Relaxed structures: amorphous Hf40Si34Al26 oxide

A learned potential made each cell by melting and quenching, and DFT then relaxed it at 0 K.

A cell of the glass, with its volume free (Al10Hf14O67Si12), relaxed in r2SCAN+rVV10:
103
Lattice="10.8563 0 0 0 10.8563 0 0 0 10.8563" pbc="T T T"
O 4.173 4.45 0.144
O 9.145 6.472 0.169
O 1.006 1.29 0.354
Hf 7.418 7.579 0.418
Hf 10.327 10.812 0.479
O 1.053 9.43 0.681
Al 5.272 9.776 0.737
O 6.664 5.736 0.819
O 9.164 8.917 0.887
O 8.398 3.654 1.043
O 3.233 6.748 0.998
Hf 2.848 0.446 1.14
O 3.177 2.448 1.244
O 3.623 9.309 1.192
O 0.623 6.85 1.264
O 5.062 0.568 1.392
Si 4.258 3.618 1.48
O 1.171 4.277 1.543
Si 7.083 4.385 1.639
O 5.857 3.23 1.681
O 6.404 8.852 1.753
Hf 2.171 8.125 2.001
Si 0.679 5.575 2.336
O 10.116 10.715 2.412
O 8.345 7.417 2.712
Al 9.427 8.949 2.71
Al 5.867 1.307 2.782
O 2.076 0.106 2.914
O 3.906 4.365 2.86
O 10.069 5.433 3.028
O 7.522 1.595 3.067
O 7.469 4.897 3.124
Si 8.609 5.996 3.431
O 1.7 6.277 3.415
O 0.23 8.592 3.37
Al 6.659 9.197 3.444
O 3.062 8.496 3.776
O 8.267 9.724 3.898
O 5.757 10.68 3.885
O 4.689 2.055 4.041
Hf 0.567 10.56 4.056
Si 4.115 3.599 4.254
Al 8.146 0.652 4.355
O 5.828 8.019 4.356
O 9.828 0.952 4.739
Si 4.345 8.438 4.774
O 2.73 3.543 5.076
O 5.261 4.347 5.101
O 8.581 6.194 5.089
O 9.916 3.801 5.331
Hf 1.71 7.262 5.256
O 1.307 0.858 5.642
O 3.826 7.113 5.574
Hf 5.078 0.663 5.704
O 1.129 9.132 5.712
O 4.238 9.743 5.763
O 7.104 0.916 5.902
Si 9.75 5.265 5.905
O 0.209 6.153 5.905
Hf 10.581 2.143 6.214
Si 2.738 3.216 6.698
Si 5.338 4.384 6.715
O 3.586 1.792 6.827
Al 1.169 10.446 6.845
O 5.961 5.83 7.09
Hf 7.677 7.113 7.082
O 1.213 3.22 7.172
O 9.046 8.521 7.248
O 6.133 3.126 7.254
O 3.787 4.377 7.279
O 8.927 5.333 7.335
O 2.303 6.846 7.276
O 6.193 8.391 7.289
O 10.368 10.829 7.323
O 9.137 2.227 7.504
Hf 4.376 7.162 7.589
Hf 7.359 1.724 7.888
O 5.332 0.475 8.008
Si 9.283 9.887 8.085
O 2.209 10.612 8.178
O 7.793 10.553 8.354
O 4.191 8.899 8.525
Al 5.912 9.665 8.522
Al 3.52 1.03 8.571
Al 1.467 6.464 8.703
O 10.626 6.422 9.025
O 7.641 6.833 9.1
O 2.76 2.431 9.333
O 7.863 3.382 9.435
Hf 8.977 5.296 9.381
O 4.334 6.425 9.397
Al 2.76 9.411 9.375
O 10.025 9.575 9.521
O 1.686 8.016 9.565
O 2.056 5.253 9.863
O 10.321 3.593 10.143
O 3.608 10.824 10.114
O 6.238 9.144 10.209
Si 8.901 2.838 10.591
Si 3.461 5.829 10.58
Hf 10.657 7.848 10.587
O 8.947 1.257 10.671
Hf 1.538 3.223 10.659

A cell of the glass, with its volume free (Al8Hf14O64Si12), relaxed in r2SCAN+rVV10:
98
Lattice="10.7048 0 0 0 10.7048 0 0 0 10.7048" pbc="T T T"
O 8.578 8.5 0.012
Si 10.574 3.421 0.065
Si 8.731 6.89 0.054
O 7.135 6.33 0.277
Si 0.441 9.252 0.521
O 3.642 3.487 0.931
O 1.935 9.879 0.885
O 4.046 0.632 0.981
Hf 5.416 2.111 0.983
O 4.925 6.415 1.19
O 9.533 6.221 1.287
O 6.81 10.159 1.438
O 2.448 5.841 1.484
O 0.178 3.776 1.653
Si 6.426 6.232 1.807
O 4.418 8.941 2.01
O 10.429 9.019 1.959
Al 3.505 7.242 2.194
Hf 2.275 3.906 2.446
Si 6.03 9.098 2.351
O 6.773 7.659 2.495
Al 10.204 5.253 2.559
Hf 2.884 10.634 2.601
O 1.972 1.857 2.722
O 6.241 1.976 2.662
O 9.183 1.064 2.829
O 6.753 5.006 2.766
O 2.14 8.265 2.89
Si 0.672 8.825 3.261
O 1.033 5.281 3.465
O 1.109 10.352 3.674
Hf 7.461 0.914 3.779
Hf 0.118 1.432 3.778
O 4.14 6.694 3.751
O 6.24 9.744 3.817
O 3.603 4.099 3.931
O 9.262 5.148 4.005
O 3.874 0.179 4.224
Al 7.696 4.485 4.163
O 10.492 8.175 4.424
O 7.896 2.783 4.631
Si 3.712 5.504 4.708
O 0.27 3.171 4.767
Al 0.634 4.962 5.208
O 5.94 1.448 5.308
Al 6.632 9.044 5.396
O 7.938 10.209 5.451
Si 4.605 0.547 5.585
O 10.167 0.829 5.564
O 2.315 5.711 5.554
O 6.871 4.671 5.832
O 6.705 7.371 5.836
Si 0.127 7.988 6.007
O 4.587 5.787 6.133
Al 6.866 2.722 6.174
O 10.508 6.381 6.23
O 1.719 8.338 6.203
O 5.215 9.818 6.246
O 3.687 1.355 6.599
Si 6.198 6.021 6.561
Hf 10.233 2.576 6.667
O 0.739 4.153 6.915
O 8.238 1.867 7.007
Hf 2.892 7.044 7.024
O 9.988 8.86 7.04
Hf 8.94 10.534 7.17
O 6.015 2.647 7.775
O 9.119 3.874 7.943
O 0.086 1.158 8.006
O 4.397 7.968 8.01
Al 5.477 9.421 8.011
O 7.242 9.557 8.04
Al 4.462 1.772 8.088
Hf 10.377 5.434 8.134
O 6.236 6.05 8.174
O 1.583 6.459 8.313
O 4.744 0.143 8.783
O 8.566 0.66 9.105
Hf 7.757 2.51 9.062
O 3.579 2.795 9.143
O 2.194 0.088 9.2
O 9.134 6.411 9.287
Si 0.761 0.784 9.446
O 3.743 5.413 9.603
Hf 5.266 6.87 9.788
O 0.557 4.706 9.954
O 5.694 8.879 9.964
Si 4.159 3.922 10.103
Hf 7.463 10.043 10.184
Hf 3.611 9.901 10.281
O 10.539 10.388 10.256
O 6.641 1.329 10.374
O 0.774 2.125 10.378
O 5.767 3.765 10.379
Hf 1.902 6.381 10.352
O 3.35 7.837 10.416
O 9.008 3.221 10.51
O 0.613 7.832 10.521

A cell of the glass, with its volume free (Al10Hf14O67Si12), relaxed in r2SCAN+rVV10:
103
Lattice="11.0479 0 0 0 11.0479 0 0 0 11.0479" pbc="T T T"
Hf 6.598 4.941 0.106
O 10.137 0.511 0.176
O 6.892 2.963 0.231
O 4.376 1.259 0.751
O 1.529 7.13 0.826
O 7.368 0.688 1.087
Al 9.928 4.309 1.249
O 0.524 9.868 1.204
O 8.326 5.17 1.268
Al 5.5 8.296 1.514
O 5.252 4.195 1.633
Hf 5.817 2.057 1.783
O 5.983 6.545 1.811
Hf 8.207 7.133 1.791
Al 0.563 8.204 1.768
O 7.143 8.95 1.792
Al 10.43 0.08 1.917
O 9.946 7.85 1.872
O 9.473 2.677 2.068
Al 7.335 10.591 2.507
O 10.726 4.938 2.728
Si 5.176 5.409 2.721
O 5.714 0.271 2.807
O 4.504 8.881 2.784
O 0.484 0.978 2.916
O 9.016 0.088 3.025
O 3.818 6.22 3.022
O 1.212 8.235 3.441
O 7.182 2.282 3.534
O 4.589 2.568 3.587
O 2.855 10.689 3.709
O 7.826 6.828 3.777
Hf 3.165 7.86 3.839
Hf 9.14 2.085 3.866
Si 1.573 0.563 4.026
O 5.914 4.902 4.066
Si 10.306 4.72 4.261
O 6.811 9.803 4.346
Hf 4.796 10.505 4.321
O 8.707 4.301 4.393
Si 3.377 3.053 4.533
O 2.793 4.545 4.543
O 2.205 1.962 4.604
O 9.697 8.812 4.848
Al 7.377 5.364 4.919
O 10.862 3.299 4.963
Hf 7.866 8.364 5.096
Hf 6.132 2.557 5.239
O 10.576 6.026 5.175
Hf 0.271 7.819 5.229
O 0.691 10.884 5.19
O 2.185 6.9 5.436
O 4.07 8.821 5.404
O 5.12 0.826 5.828
O 8.089 1.897 5.948
O 4.157 3.054 5.987
Si 2.776 5.446 5.956
O 7.413 6.576 6.198
O 6.596 4.133 6.417
O 4.209 5.831 6.614
Al 0.563 3.401 6.661
O 1.709 4.686 6.861
O 0.55 8.78 7.034
O 2.832 10.76 7.021
Al 3.77 9.229 7.129
Hf 0.712 11.031 7.132
O 1.493 1.915 7.238
O 7.873 8.836 7.151
O 9.921 0.602 7.344
Hf 3.554 1.587 7.323
Si 8.481 1.328 7.453
O 7.28 0.272 7.737
O 10.28 3.704 7.689
O 5.339 9.599 7.668
Al 7.898 7.138 7.782
Hf 5.555 5.08 7.894
Si 6.856 9.828 8.015
O 2.816 8.296 8.232
O 4.007 3.784 8.384
O 9.284 6.437 8.42
Si 1.263 8.515 8.518
O 6.25 7.07 8.566
O 8.409 2.151 8.856
Hf 9.386 4.593 9.118
O 0.837 10.023 9.131
O 3.958 1.228 9.176
O 7.286 4.677 9.203
O 0.605 7.413 9.441
O 7.156 9.312 9.535
Si 3.462 4.428 9.813
O 2.227 5.451 9.869
Si 6.367 7.949 9.988
O 4.85 5.28 10.08
Si 3.325 1.582 10.644
Si 1.038 6.312 10.573
Al 0.655 10.799 10.729
O 1.911 0.874 10.804
O 3.073 3.201 10.757
O 9.633 3.386 10.772
O 7.396 7.007 10.838
Hf 8.518 1.773 10.857
O 10.755 5.42 10.851
O 5.087 8.299 10.878

A cell of the glass, with its volume free (Al8Hf14O64Si12), relaxed in r2SCAN+rVV10:
98
Lattice="10.7694 0 0 0 10.7694 0 0 0 10.7694" pbc="T T T"
O 2.744 7.754 0.238
Si 1.851 6.439 0.544
O 9.489 7.145 0.575
O 8.304 2.732 0.711
O 2.791 5.095 0.662
O 1.309 0.136 0.822
O 5.32 9.666 0.902
O 3.924 2.862 0.985
Hf 5.02 1.117 1.062
Al 9.973 2.593 1.135
Si 7.04 3.692 1.146
Hf 8.681 8.713 1.236
O 10.553 4.16 1.568
O 6.928 7.882 1.637
O 7.75 5.006 1.719
O 0.996 6.654 1.887
Hf 9.531 5.82 2.009
O 6.304 2.649 2.215
O 9.654 10.157 2.224
Al 3.497 4.075 2.264
Si 5.868 8.917 2.268
O 4.527 5.506 2.451
Hf 0.616 0.104 2.696
O 4.363 0.297 2.736
O 10.574 1.996 2.687
O 4.445 8.247 2.844
O 9.377 7.667 3.139
O 2.035 3.849 3.206
O 1.584 9.088 3.238
Al 0.319 3.688 3.41
O 6.679 9.677 3.427
Si 4.429 6.692 3.495
O 4.24 3.167 3.656
O 10.599 5.404 3.817
Hf 1.107 7.117 3.833
O 2.13 0.823 4.039
Al 5.936 3.044 3.966
Hf 3.324 9.951 4.009
O 6.989 4.383 4.206
O 2.97 6.71 4.224
O 5.753 6.786 4.416
Si 9.167 7.795 4.779
Hf 2.719 2.786 4.91
O 0.621 2.922 5.045
Si 6.824 5.707 5.085
O 8.176 6.615 5.206
Al 6.682 9.542 5.234
O 8.494 9.201 5.255
O 4.895 9.66 5.282
O 10.705 7.87 5.364
O 5.683 2.137 5.458
O 2.501 9.203 5.868
O 10.587 0.074 6.155
O 7.285 0.293 6.19
O 3.31 4.246 6.157
Al 0.441 1.731 6.336
O 6.097 5.321 6.457
O 2.192 1.553 6.647
Al 8.932 10.368 6.598
Si 6.149 1.369 6.779
O 8.521 4.428 6.764
O 3.962 6.822 6.856
O 6.473 8.617 6.935
Hf 4.346 8.71 7.014
Hf 1.032 9.225 7.174
Si 3.859 5.268 7.264
O 4.886 0.582 7.484
O 10.192 2.423 7.532
O 9.645 8.96 7.695
Si 9.668 3.925 7.753
O 6.827 2.317 7.939
O 0.135 4.956 7.867
O 1.168 7.424 7.859
Hf 6.992 4.636 8.13
O 8.654 0.24 8.434
Hf 3.091 0.948 8.379
O 4.909 4.604 8.364
O 2.966 9.509 8.362
O 2.684 5.353 8.522
Si 1.158 5.976 8.546
Al 6.769 7.943 8.582
O 1.046 0.152 8.819
O 7.326 6.372 8.83
O 5.106 8.278 9.03
O 8.741 3.79 9.142
Si 9.049 9.556 9.067
O 3.017 2.702 9.165
Hf 8.037 1.857 9.567
O 7.792 8.868 9.764
Hf 3.959 4.075 10.095
O 0.824 6.133 10.11
Si 0.374 0.254 10.29
O 3.783 0.401 10.299
Hf 3.902 9.147 10.287
O 10.077 9.73 10.32
O 10.192 1.571 10.46
O 6.628 1.006 10.591
O 6.122 3.902 10.552

A cell of the glass, with its volume free (Al10Hf14O67Si12), relaxed in r2SCAN+rVV10:
103
Lattice="10.8362 0 0 0 10.8362 0 0 0 10.8362" pbc="T T T"
O 6.36 6.821 0.257
O 5.46 3.262 0.425
O 0.365 9.585 0.407
Al 8.176 6.575 0.503
O 8.318 8.468 0.488
O 2.878 10.045 0.676
O 7.027 0.719 0.844
Hf 7.286 2.879 0.945
Si 3.123 6.416 0.876
Si 0.235 5.931 0.95
Al 9.513 9.622 1
O 2.452 3.165 1.138
O 8.005 4.828 1.219
O 3.936 7.722 1.183
Hf 0.531 2.384 1.434
O 1.6 6.687 1.399
O 9.753 6.716 1.36
Si 1.514 10.037 1.547
O 3.768 5.137 1.62
Al 5.586 7.579 1.644
O 6.031 9.3 1.64
O 0.118 4.52 1.733
O 9.342 2.636 2.006
O 0.996 0.605 2.106
Al 9.277 4.369 2.36
O 8.928 10.148 2.574
Hf 6.682 0.065 2.658
O 1.518 9.01 2.748
Al 2.864 4.039 2.809
O 6.664 2.34 2.877
O 6.159 6.861 3.075
O 4.917 0.663 3.355
O 1.437 2.977 3.416
Si 5.291 2.189 3.801
O 4.171 3.322 3.785
O 0.274 6.478 3.849
O 8.915 5.075 3.944
Hf 1.98 7.534 3.91
O 2.601 5.426 4.028
O 3.934 7.791 4.234
Al 9.121 9.854 4.305
Si 9.641 6.497 4.434
Si 5.413 7.144 4.472
O 9.249 8.091 4.518
O 7.568 10.83 4.585
Si 1.288 2.354 4.896
O 1.772 0.823 5.1
O 5.927 2.091 5.307
O 5.189 5.775 5.314
O 6.333 8.154 5.334
O 10.578 2.573 5.479
O 1.35 8.508 5.578
O 10.082 10.459 5.629
Si 7.056 1.044 5.77
Hf 3.487 5.024 5.783
O 2.167 3.338 5.922
O 9.617 6.122 6.034
O 8.358 1.905 6.211
Hf 8.957 4.085 6.157
Al 10.051 1.151 6.537
Hf 2.063 10.317 6.626
O 7.133 4.494 6.741
Hf 10.434 8.134 6.694
O 6.323 -0.001 6.802
O 3.676 9.05 6.95
O 3.654 0.888 7.075
O 4.408 3.791 7.1
O 8.59 8.639 7.135
Hf 6.686 8.837 7.112
O 2.874 6.386 7.399
O 0.926 1.186 7.511
Si 5.94 3.989 7.73
Hf 2.514 2.474 7.77
O 5.323 7.246 7.85
O 9.744 4.188 7.881
Si 3.771 7.723 7.85
O 0.506 9.48 7.85
O 0.266 6.682 8.069
O 6.321 2.48 8.156
O 9.506 0.889 8.255
Hf 5.154 0.947 8.421
O 2.081 4.093 8.788
Al 9.844 5.619 8.865
Al 1.72 5.819 8.86
O 5.76 4.959 9.025
O 7.069 0.282 9.139
O 6.875 8.394 9.101
O 2.344 10.618 9.063
Al 6.469 6.586 9.286
O 3.215 8.197 9.346
Hf 0.305 0.091 9.373
O 3.819 2.182 9.353
Si 8.442 1.08 9.468
O 8.327 6.187 9.546
O 4.852 10.199 9.81
Si 3.301 9.711 9.994
O 8.321 2.523 10.097
O 0.289 5.588 10.188
O 3.027 5.842 10.188
O 0.557 1.741 10.401
O 9.179 10.759 10.445
Hf 3.733 3.813 10.573
Hf 6.835 9.678 10.594

A cell of the glass, with its volume free (Al8Hf14O64Si12), relaxed in r2SCAN+rVV10:
98
Lattice="10.6524 0 0 0 10.6524 0 0 0 10.6524" pbc="T T T"
Al 8.943 1.011 0.102
O 3.091 7.852 0.108
O 4.973 5.9 0.212
O 6.87 8.163 0.31
O 10.473 3.718 0.412
Si 6.398 9.713 0.374
Si 3.414 6.271 0.499
O 0.518 8.437 0.61
O 6.855 4.346 0.849
O 9.249 6.125 0.776
O 7.726 1.913 0.907
O 10.282 0.584 1.037
O 3.396 2.488 1.157
Hf 7.209 6.467 1.169
Si 9.945 4.816 1.433
Hf 2.198 9.567 1.39
Si 7.502 3.179 1.807
O 6.518 10.323 1.83
O 3.298 6.211 2.136
Hf 10.129 7.781 2.311
O 1.751 0.735 2.387
O 8.855 3.977 2.362
O 3.906 9.403 2.353
O 0.355 5.492 2.491
Si 2.685 2.092 2.557
O 5.971 6.301 2.706
Al 10.496 0.481 2.802
O 8.226 7.136 2.818
O 9.295 9.596 2.756
O 1.668 3.309 2.894
O 1.232 8.77 2.927
O 6.737 2.839 3.186
Si 4.458 6.041 3.211
O 9.08 1.506 3.431
Hf 7.671 10.613 3.442
O 3.751 1.866 3.745
Si 1.083 4.564 3.731
O 4.667 4.662 4.081
Hf 4.575 9.41 4.152
O 10.533 7.497 4.346
O 6.553 8.852 4.291
O 4.396 7.194 4.366
O 2.184 5.394 4.526
O 0.382 0.028 4.563
O 5.815 0.482 4.62
Hf 8.774 3.229 4.64
Hf 7.038 6.735 4.626
Hf 5.346 2.634 4.696
O 10.582 3.976 4.654
O 7.881 5.021 4.708
Al 1.007 8.988 4.664
O 2.681 9.285 5.245
O 8.398 10.429 5.338
O 7.118 2.706 5.807
Hf 3.663 5.48 5.851
Si 9.946 7.379 5.883
O 8.347 7.646 5.87
O 4.509 3.547 6.333
O 4.826 9.107 6.323
Hf 6.748 9.859 6.344
Hf 10.17 0.21 6.382
O 9.511 2.098 6.379
O 0.119 8.76 6.363
O 5.845 6.477 6.489
O 10.447 6.071 6.578
O 2.905 7.105 6.628
Si 3.295 8.639 6.661
O 2.403 4.588 7.27
O 6.21 0.752 7.368
O 2.815 1.498 7.55
Hf 7.759 1.952 7.566
Al 3.364 3.102 7.589
O 8.518 10.453 7.721
Al 0.894 5.474 7.777
Si 6.062 7.07 8.007
O 7.004 8.504 8.06
O 2.777 9.25 8.069
O 0.477 10.611 8.2
O 10.599 4.188 8.472
O 4.7 7.582 8.636
Al 1.923 0.752 8.8
O 1.178 6.863 8.785
Si 8.23 9.306 8.841
O 7.033 3.152 8.864
O 6.775 5.942 8.923
O 9.448 8.387 9.144
O 4.076 3.466 9.22
Hf 0.779 8.637 9.244
O 9.438 1.951 9.327
Al 3.878 8.888 9.488
Si 10.608 3.075 9.567
O 1.475 2.369 9.696
Hf 5.837 4.376 9.706
O 2.311 10.257 10.13
O 7.769 10.312 10.116
O 5.086 9.949 10.169
Al 2.783 3.393 10.476
O 2.443 5.094 10.636
